Relaxed surfaces of LiNa6As7Sc14S14 (R-3)

Miller indices refer to the conventional cell with roughly a = 10.0 Å, c = 29.7 Å. A slab's termination, or an adsorbate's site, needn't be the most stable one. Unless it was free, the lattice is the bulk crystal's, which may come from another functional.

A (12-35) slab (28 As, 4 Li, 24 Na, 56 S and 56 Sc atoms), relaxed in r2SCAN with the first 77 atoms held:
168
Lattice="11.4681 0 0 4.3548 26.0808 0 0 0 26.3688" pbc="T T F"
S 8.916 0.425 11.304
S 9.535 4.15 11.311
S 10.197 7.873 11.303
S 10.781 11.608 11.309
S 11.427 15.345 11.333
S 12.044 19.032 11.332
S 12.649 22.781 11.309
Sc 7.485 2.576 11.586
Sc 8.113 6.307 11.58
Sc 8.734 10.029 11.578
Sc 9.354 13.762 11.584
Sc 9.995 17.48 11.594
Sc 10.599 21.204 11.584
Sc 11.22 24.937 11.587
As 8.357 19.667 11.748
As 8.983 23.395 11.75
As 5.244 1.038 11.753
As 5.87 4.766 11.754
As 6.492 8.487 11.752
As 7.113 12.216 11.751
As 7.734 15.945 11.75
Sc 3.628 3.228 11.919
Sc 4.231 6.953 11.909
Sc 4.873 10.67 11.918
Sc 5.493 14.403 11.924
Sc 6.114 18.126 11.922
Sc 6.741 21.856 11.916
Sc 7.361 25.576 11.916
S 1.578 1.651 12.194
S 2.183 5.401 12.171
S 2.799 9.087 12.169
S 3.445 12.825 12.194
S 4.03 16.56 12.2
S 4.692 20.283 12.192
S 5.31 24.008 12.198
Na 10.354 2.094 13.191
Na 10.986 5.832 13.178
Na 11.607 9.548 13.176
Na 12.226 13.288 13.186
Li 12.847 17.003 13.184
Na 13.469 20.719 13.182
Na 14.088 24.459 13.193
S 7.689 2.525 14.198
S 8.294 6.275 14.175
S 8.916 9.999 14.171
S 9.535 13.724 14.177
S 10.197 17.447 14.169
S 10.781 21.182 14.175
S 11.427 24.92 14.2
Sc 8.113 15.881 14.447
Sc 8.734 19.604 14.445
Sc 5.64 0.973 14.46
Sc 6.244 4.698 14.45
Sc 6.865 8.43 14.453
Sc 7.485 12.15 14.452
Sc 9.354 23.336 14.45
As 4.002 3.16 14.615
As 4.628 6.888 14.616
As 5.244 10.612 14.619
As 5.87 14.34 14.621
As 6.492 18.062 14.618
As 7.113 21.791 14.618
As 7.734 25.519 14.617
Sc 1.759 1.619 14.788
Sc 2.387 5.35 14.783
Sc 3.006 9.07 14.782
Sc 3.628 12.802 14.785
Sc 4.231 16.527 14.775
Sc 4.873 20.245 14.785
Sc 5.493 23.977 14.79
S 13.651 14.975 15.037
S 14.267 18.662 15.035
S 11.143 0.053 15.066
S 11.805 3.776 15.058
S 12.423 7.501 15.064
S 13.046 11.226 15.06
S 14.913 22.399 15.06
Na 1.715 1.563 7.783
Na 3.036 9.3 7.773
Na 2.329 5.479 8.009
S 11.231 5.738 8.322
S 13.069 16.955 8.338
S 10.676 2.043 8.43
S 12.487 13.222 8.354
S 13.711 20.673 8.362
Li 5.446 23.888 8.45
S 14.531 24.389 8.489
S 11.999 9.438 8.559
As 8.39 10.079 8.717
As 10.866 25 8.741
Sc 8.781 0.394 8.805
As 7.111 2.619 8.753
Sc 9.345 4.171 8.803
As 7.747 6.355 8.772
Sc 10.016 7.917 8.809
Sc 10.627 11.699 8.816
As 8.96 13.816 8.761
Sc 11.228 15.369 8.816
As 9.559 17.556 8.758
Sc 11.841 19.039 8.814
As 10.201 21.282 8.764
Sc 12.502 22.734 8.801
Sc 5.02 1.046 9.175
S 3.506 3.237 9.191
Sc 5.652 4.816 9.177
S 4.18 6.993 9.185
Sc 6.287 8.576 9.188
Sc 6.825 12.311 9.176
Sc 7.406 16.004 9.185
Sc 8.036 19.68 9.171
Sc 8.733 23.387 9.172
S 7.205 25.587 9.196
S 4.797 10.659 9.285
S 5.425 14.394 9.333
S 6.037 18.156 9.34
S 6.612 21.946 9.28
Na 2.771 14.928 9.887
Na 3.36 18.48 9.889
Na 2.075 11.42 10.186
Na 3.829 22.022 10.191
Na 0.692 3.756 10.323
Na 0.072 -0.002 10.383
Li 12.66 8.029 10.492
Li 13.018 26.033 15.928
Na 9.182 4.258 16.073
Na 9.768 8.192 16.196
Na 12.154 22.575 16.197
Na 10.24 11.805 16.535
Na 10.873 15.429 16.484
Na 11.447 19.036 16.512
S 7.57 12.12 17.017
S 8.202 15.871 17.015
S 8.806 19.624 17.021
S 6.981 8.368 17.067
S 9.438 23.347 17.066
S 5.72 0.918 17.164
Sc 4.242 3.119 17.193
S 6.393 4.672 17.163
Sc 4.886 6.88 17.184
Sc 5.57 10.608 17.201
Sc 6.205 14.301 17.191
Sc 6.82 17.991 17.188
Sc 7.401 21.694 17.198
Sc 7.947 25.436 17.184
Sc 11.333 0.011 17.562
As 2.138 1.563 17.58
Sc 11.997 3.769 17.569
As 2.783 5.276 17.608
Sc 12.614 7.539 17.578
As 3.425 8.996 17.595
Sc 13.24 11.242 17.574
As 4.055 12.722 17.594
Sc 13.868 14.939 17.558
As 4.676 16.462 17.599
Sc 14.465 18.614 17.556
As 5.271 20.195 17.592
Sc 15.068 22.3 17.558
As 5.846 23.925 17.634
S 13.707 24.562 17.81
S 10.112 2.17 18.021
S 10.687 5.876 17.95
S 11.367 9.589 18.017
S 12.022 13.324 18.019
S 12.631 17.037 18.026
S 13.212 20.78 18.017
Na 7.554 2.475 18.373
Na 8.217 6.527 18.631
Na 11.202 24.696 18.602

A (11-26) slab (21 As, 3 Li, 18 Na, 42 S and 42 Sc atoms), relaxed in r2SCAN:
126
Lattice="15.2118 0 0 -6.5661 16.0166 0 0 0 25.3084" pbc="T T F"
As 7.82 3.798 7.47
S 2.822 5.093 7.46
S 12.742 2.666 7.582
Na 0.14 3.536 7.556
Sc 5.324 4.626 7.684
Sc 10.469 3.37 7.918
S 0.799 8.315 8.007
Na -1.759 6.769 8.15
As 5.897 7.044 8.118
Sc 3.226 7.553 8.193
S 10.928 5.711 8.365
Sc 8.472 6.262 8.511
As 3.993 10.126 8.548
S -1.097 11.54 8.493
Na -3.759 10.09 8.642
Sc 1.339 10.741 8.659
S 9.017 8.733 8.803
Sc 6.614 9.479 8.989
As 2.088 13.307 9.02
S -2.96 14.782 8.983
Sc -0.544 13.961 9.145
Na 13.861 0.758 9.228
S 1.722 2.014 9.416
S 7.188 11.925 9.363
Sc 4.7 12.592 9.43
As 6.781 0.514 9.493
Sc 4.157 1.115 9.624
S 5.203 15.042 9.746
Li 9.308 13.054 9.836
Sc 2.336 4.457 9.942
Sc 2.799 15.735 9.855
S -0.165 5.258 9.975
Sc 7.576 3.036 10.126
As 4.941 3.752 10.115
Na 12.526 3.922 10.133
S 10.03 2.3 10.184
Sc 0.405 7.722 10.466
S -2.087 8.486 10.501
As 3.039 7.01 10.739
Na 10.609 7.091 10.726
S 8.157 5.543 10.923
Sc 5.683 6.316 10.855
Sc -1.494 10.958 10.946
S -4.022 11.737 10.958
As 1.136 10.247 11.214
Na 8.746 10.211 11.195
Sc 3.764 9.557 11.325
S 6.247 8.791 11.382
Sc -3.382 14.208 11.414
S -5.872 14.953 11.434
Na 6.787 13.577 11.638
As -0.747 13.486 11.701
Sc 1.874 12.784 11.784
Sc 1.276 1.453 11.883
S 4.349 12.019 11.853
Na 11.561 0.746 12.047
S 14.039 2.227 11.956
As 3.93 0.725 12.172
Sc 6.577 0.059 12.251
S 2.478 15.261 12.282
Sc -0.558 4.684 12.495
S 12.148 5.437 12.574
S 7.223 2.505 12.735
As 2.08 3.971 12.654
Li 9.685 3.971 12.654
Sc 4.718 3.258 12.813
S 10.327 8.697 13.026
As 0.229 7.217 13.137
Sc -2.418 7.883 13.057
Na 7.81 7.195 13.261
S 5.332 5.715 13.352
Sc 2.883 6.488 13.426
Sc -4.281 11.174 13.524
S 8.456 11.939 13.455
As -1.66 10.472 13.607
Na 6.018 10.381 13.67
S 3.465 9.005 13.875
Sc 0.975 9.75 13.895
S 6.558 15.167 13.926
Sc 9.041 14.4 13.983
As -3.543 13.711 14.094
Na 4.059 13.747 14.113
S 11.214 2.398 14.386
S 1.615 12.221 14.35
Sc -0.912 13 14.363
Sc 13.688 1.625 14.454
As 1.12 0.931 14.57
Na 8.762 0.85 14.583
Sc 3.754 0.219 14.843
S -0.32 15.472 14.807
S 9.341 5.641 15.124
Na 6.845 4.019 15.176
As -0.782 4.19 15.194
Sc 11.795 4.906 15.182
S 4.324 2.683 15.334
Sc 1.823 3.484 15.366
Sc 10.006 8.223 15.453
Li 3.497 10.904 15.472
S 7.602 8.916 15.563
Sc 0.002 6.826 15.685
As -2.621 7.428 15.815
S 2.438 5.927 15.893
Sc 8.104 11.366 15.878
S 5.617 12.033 15.946
Na 5.51 7.184 16.081
Sc -1.863 9.996 16.163
S 0.553 9.176 16.326
As 10.716 10.651 16.288
Sc 6.191 14.479 16.32
S 3.788 15.225 16.505
Sc -3.746 13.217 16.65
Na 1.352 13.868 16.667
Sc 10.899 1.679 16.797
S -1.309 12.418 16.815
As 8.812 13.831 16.76
S 8.443 2.231 16.944
Sc 0.933 0.388 17.115
As 13.474 0.897 17.19
Na 5.918 1.173 17.159
S -3.206 15.643 17.302
Sc 8.902 4.572 17.391
Sc -1.165 3.315 17.624
S 6.629 5.275 17.726
S 1.337 2.848 17.848
As 11.551 4.143 17.839
Na 4.02 4.406 17.753

A (12-35) slab (28 As, 4 Li, 24 Na, 56 S and 56 Sc atoms), relaxed in r2SCAN with the first 70 atoms held:
168
Lattice="11.4681 0 0 4.3548 26.0808 0 0 0 25.3891" pbc="T T F"
Sc 7.485 2.576 10.6
Sc 8.113 6.307 10.594
Sc 8.734 10.029 10.592
Sc 9.354 13.762 10.598
Sc 9.995 17.48 10.607
Sc 10.599 21.204 10.597
Sc 11.22 24.937 10.6
As 5.244 1.038 10.766
As 5.87 4.766 10.768
As 6.492 8.487 10.766
As 7.113 12.216 10.765
As 7.734 15.945 10.764
As 8.357 19.667 10.762
As 8.983 23.395 10.764
Sc 3.628 3.228 10.932
Sc 4.231 6.953 10.922
Sc 4.873 10.67 10.932
Sc 5.493 14.403 10.938
Sc 6.114 18.126 10.936
Sc 6.741 21.856 10.93
Sc 7.361 25.576 10.929
S 1.578 1.651 11.207
S 2.183 5.401 11.184
S 2.799 9.087 11.183
S 3.445 12.825 11.207
S 4.03 16.56 11.213
S 4.692 20.283 11.206
S 5.31 24.008 11.212
Na 10.354 2.094 12.204
Na 10.986 5.832 12.191
Na 11.607 9.548 12.189
Na 12.226 13.288 12.2
Li 12.847 17.003 12.198
Na 13.469 20.719 12.196
Na 14.088 24.459 12.207
S 7.689 2.525 13.212
S 8.294 6.275 13.188
S 8.916 9.999 13.184
S 9.535 13.724 13.19
S 10.197 17.447 13.182
S 10.781 21.182 13.188
S 11.427 24.92 13.213
Sc 5.64 0.973 13.473
Sc 6.244 4.698 13.464
Sc 6.865 8.43 13.466
Sc 7.485 12.15 13.466
Sc 8.113 15.881 13.46
Sc 8.734 19.604 13.458
Sc 9.354 23.336 13.464
As 4.002 3.16 13.628
As 4.628 6.888 13.63
As 5.244 10.612 13.632
As 5.87 14.34 13.634
As 6.492 18.062 13.632
As 7.113 21.791 13.631
As 7.734 25.519 13.63
Sc 1.759 1.619 13.802
Sc 2.387 5.35 13.796
Sc 3.006 9.07 13.796
Sc 3.628 12.802 13.798
Sc 4.231 16.527 13.789
Sc 4.873 20.245 13.798
Sc 5.493 23.977 13.804
S 14.267 18.662 14.049
S 11.143 0.053 14.08
S 11.805 3.776 14.072
S 12.423 7.501 14.078
S 13.046 11.226 14.074
S 13.651 14.975 14.05
S 14.913 22.399 14.074
S 11.264 5.813 7.449
S 10.588 2.086 7.48
S 11.882 9.469 7.457
S 12.459 13.219 7.501
S 13.072 16.958 7.473
S 13.686 20.69 7.483
S 14.305 24.43 7.466
Li 1.693 7.374 7.708
As 7.081 2.668 7.843
As 7.71 6.38 7.849
As 8.339 10.084 7.837
As 8.96 13.814 7.849
As 10.81 25.01 7.844
Sc 8.741 0.469 7.884
Sc 9.379 4.194 7.883
Sc 10.032 7.9 7.948
Sc 10.627 11.616 7.885
Sc 11.245 15.35 7.911
As 9.574 17.543 7.851
Sc 11.86 19.073 7.908
As 10.19 21.27 7.851
Sc 12.472 22.812 7.889
Sc 4.935 1.099 8.181
Sc 5.545 4.827 8.179
Sc 6.169 8.544 8.181
Sc 6.808 12.262 8.181
Sc 7.429 15.988 8.181
Sc 8.045 19.713 8.18
Sc 8.67 23.446 8.178
S 4.121 6.975 8.346
S 3.556 3.239 8.395
S 4.808 10.69 8.392
S 5.435 14.408 8.402
S 6.05 18.131 8.402
S 6.675 21.863 8.396
S 7.297 25.591 8.396
Na 4.031 22.314 8.822
Na 4.656 26.047 8.824
Na 0.917 3.748 8.914
Na 2.147 11.06 8.915
Na 2.789 14.847 8.859
Na 3.401 18.573 8.857
S 8.888 0.435 10.432
S 9.514 4.156 10.428
S 10.758 11.607 10.429
S 12.619 22.787 10.437
S 10.11 7.886 10.47
S 11.41 15.351 10.471
S 12.025 19.029 10.469
Li 8.762 0.717 14.755
Na 9.802 7.876 14.921
Na 10.445 11.724 14.922
Na 9.156 4.255 14.99
Na 11.028 15.398 14.987
Na 11.657 19.111 14.975
Na 12.296 22.85 14.973
S 5.649 0.995 16.231
Sc 4.175 3.147 16.194
Sc 4.806 6.863 16.195
S 6.959 8.444 16.224
Sc 5.431 10.577 16.204
S 7.576 12.096 16.224
Sc 6.064 14.292 16.193
Sc 6.698 18.016 16.192
S 8.815 19.585 16.243
Sc 7.315 21.753 16.191
S 9.425 23.324 16.233
Sc 7.917 25.492 16.196
S 6.307 4.722 16.255
S 8.192 15.835 16.255
Sc 11.934 3.741 16.546
Sc 13.818 14.93 16.544
Sc 14.442 18.642 16.544
Sc 11.298 0.007 16.558
Sc 12.524 7.496 16.561
Sc 13.148 11.196 16.557
Sc 15.072 22.361 16.563
As 2.071 1.568 16.69
As 2.694 5.311 16.668
As 3.306 9.021 16.698
As 3.949 12.736 16.668
As 4.591 16.457 16.668
As 5.217 20.177 16.671
As 5.831 23.914 16.667
S 9.942 2.129 16.815
Li 8.711 10.03 16.785
S 11.103 9.636 16.886
S 10.613 5.868 16.976
S 11.873 13.349 16.958
S 12.505 17.06 16.977
S 13.126 20.773 16.961
S 13.767 24.481 16.993
Na 11.252 24.996 17.349
Na 7.456 2.578 17.456
Na 9.971 17.465 17.513
Na 10.601 21.226 17.504
Na 8.107 6.393 17.576
Na 9.338 13.66 17.566

A (12-32) slab (28 As, 4 Li, 24 Na, 56 S and 56 Sc atoms), relaxed in r2SCAN:
168
Lattice="15.2118 0 0 4.4865 17.6395 0 0 0 27.4673" pbc="T T F"
S 11.999 0.768 7.636
S 14.811 3.284 7.62
S 2.405 5.818 7.645
S 10.842 13.353 7.616
S 13.67 15.876 7.613
S 5.201 8.417 7.732
S 7.949 10.872 7.727
Sc 14.354 0.97 8.394
Sc 1.945 3.489 8.397
Sc 4.76 6.034 8.397
Sc 7.586 8.514 8.393
Sc 10.368 11.043 8.389
Sc 13.212 13.551 8.367
Sc 16.031 16.075 8.372
Na 9.458 0.763 8.841
Na 11.131 15.879 8.841
As 1.844 0.773 8.878
As 4.649 3.307 8.881
Na 12.29 3.289 8.896
As 7.466 5.811 8.858
Na 15.076 5.79 8.899
As 10.285 8.335 8.858
Na 2.663 8.353 8.855
Li 5.679 10.652 8.947
As 13.093 10.852 8.876
Na 8.298 13.383 8.854
As 15.921 13.365 8.869
As 18.733 15.89 8.876
Sc 4.326 0.837 9.78
Sc 7.138 3.351 9.781
Sc 9.956 5.869 9.772
Sc 12.769 8.391 9.777
Sc 15.585 10.913 9.79
Sc 18.42 13.402 9.763
Sc 5.999 15.942 9.781
S 6.911 0.776 10.266
S 9.721 3.297 10.269
S 12.538 5.816 10.256
S 15.351 8.338 10.273
S 2.975 10.848 10.277
S 5.775 13.351 10.27
S 8.587 15.898 10.269
S 13.826 1.595 10.819
S 1.38 4.074 10.823
S 4.239 6.586 10.809
S 7.05 9.114 10.802
S 9.872 11.629 10.801
S 12.683 14.149 10.778
S 15.5 16.667 10.785
Sc 1.096 1.606 11.445
Sc 3.904 4.121 11.449
Sc 6.733 6.638 11.449
Sc 9.548 9.16 11.447
Sc 12.36 11.686 11.447
Sc 15.168 14.199 11.441
Sc 17.987 16.728 11.438
Na 11.334 1.504 12.099
Na 1.743 6.54 12.106
Na 4.556 9.067 12.097
Na 7.373 11.584 12.096
Na 10.191 14.102 12.098
Na 13.009 16.623 12.095
As 3.726 1.502 12.211
As 6.539 4.021 12.21
As 9.362 6.54 12.203
As 12.168 9.059 12.21
As 14.974 11.586 12.22
As 17.79 14.106 12.196
As 5.396 16.625 12.207
Li 14.248 3.907 12.258
Sc 6.394 1.36 12.787
Sc 9.212 3.882 12.789
Sc 12.048 6.364 12.763
Sc 14.827 8.912 12.786
Sc 17.64 11.444 12.782
Sc 5.242 13.956 12.778
Sc 8.062 16.477 12.785
S 8.86 1.437 13.545
S 11.715 3.938 13.528
S 14.495 6.427 13.524
S 17.294 8.996 13.546
S 4.897 11.517 13.546
S 7.713 14.036 13.538
S 10.55 16.533 13.552
S 15.714 2.267 13.916
S 3.339 4.765 13.929
S 6.156 7.284 13.921
S 8.971 9.805 13.921
S 11.769 12.373 13.943
S 14.55 14.863 13.94
S 17.405 17.364 13.923
Sc 2.99 2.324 14.683
Sc 5.811 4.844 14.69
Sc 8.624 7.357 14.685
Sc 11.437 9.889 14.681
Sc 14.216 12.436 14.705
Sc 17.052 14.918 14.678
Sc 4.658 17.441 14.68
As 11.29 7.214 15.247
Li 12.017 14.894 15.209
As 5.656 2.176 15.26
As 8.474 4.694 15.271
As 14.096 9.741 15.258
As 16.903 12.26 15.265
As 4.513 14.779 15.257
As 7.327 17.299 15.256
Na 13.255 2.177 15.372
Na 16.074 4.699 15.37
Na 3.68 7.216 15.371
Na 6.497 9.734 15.371
Na 9.31 12.261 15.361
Na 14.93 17.296 15.368
Sc 8.277 2.072 16.029
Sc 11.096 4.602 16.026
Sc 13.904 7.115 16.02
Sc 16.716 9.641 16.02
Sc 4.32 12.163 16.018
Sc 7.148 14.68 16.018
Sc 9.956 17.195 16.023
S 9.673 14.727 16.644
S 12.438 17.205 16.648
S 10.765 2.133 16.683
S 13.582 4.651 16.689
S 16.392 7.172 16.666
S 4.002 9.687 16.666
S 6.814 12.215 16.658
S 14.867 0.385 17.201
S 2.465 2.903 17.198
S 5.278 5.45 17.197
S 8.078 7.952 17.19
S 10.913 10.462 17.194
S 13.727 12.984 17.211
S 16.544 15.504 17.198
Sc 2.24 0.324 17.687
Sc 5.053 2.858 17.686
Sc 7.845 5.398 17.704
Sc 10.679 7.888 17.677
Sc 13.495 10.409 17.69
Sc 16.308 12.932 17.695
Sc 19.127 15.449 17.686
Li 5.374 8.149 18.52
As 4.722 0.388 18.59
Na 12.32 0.398 18.626
As 7.531 2.91 18.592
Na 15.134 2.921 18.626
Na 2.754 5.418 18.613
As 10.343 5.435 18.598
As 13.171 7.949 18.591
Na 8.389 10.448 18.613
As 15.979 10.466 18.609
As 3.586 12.99 18.61
Na 11.189 13.011 18.569
As 6.403 15.493 18.586
Na 13.974 15.512 18.572
Sc 7.424 0.191 19.074
Sc 10.233 2.725 19.096
Sc 13.053 5.249 19.1
Sc 15.896 7.758 19.079
Sc 3.466 10.287 19.074
Sc 6.292 12.767 19.071
Sc 9.108 15.311 19.07
S 3.104 7.929 19.74
S 5.852 10.384 19.736
S 9.779 0.393 19.831
S 8.647 12.982 19.822
S 11.453 15.517 19.847
S 12.594 2.925 19.854
S 15.423 5.448 19.852
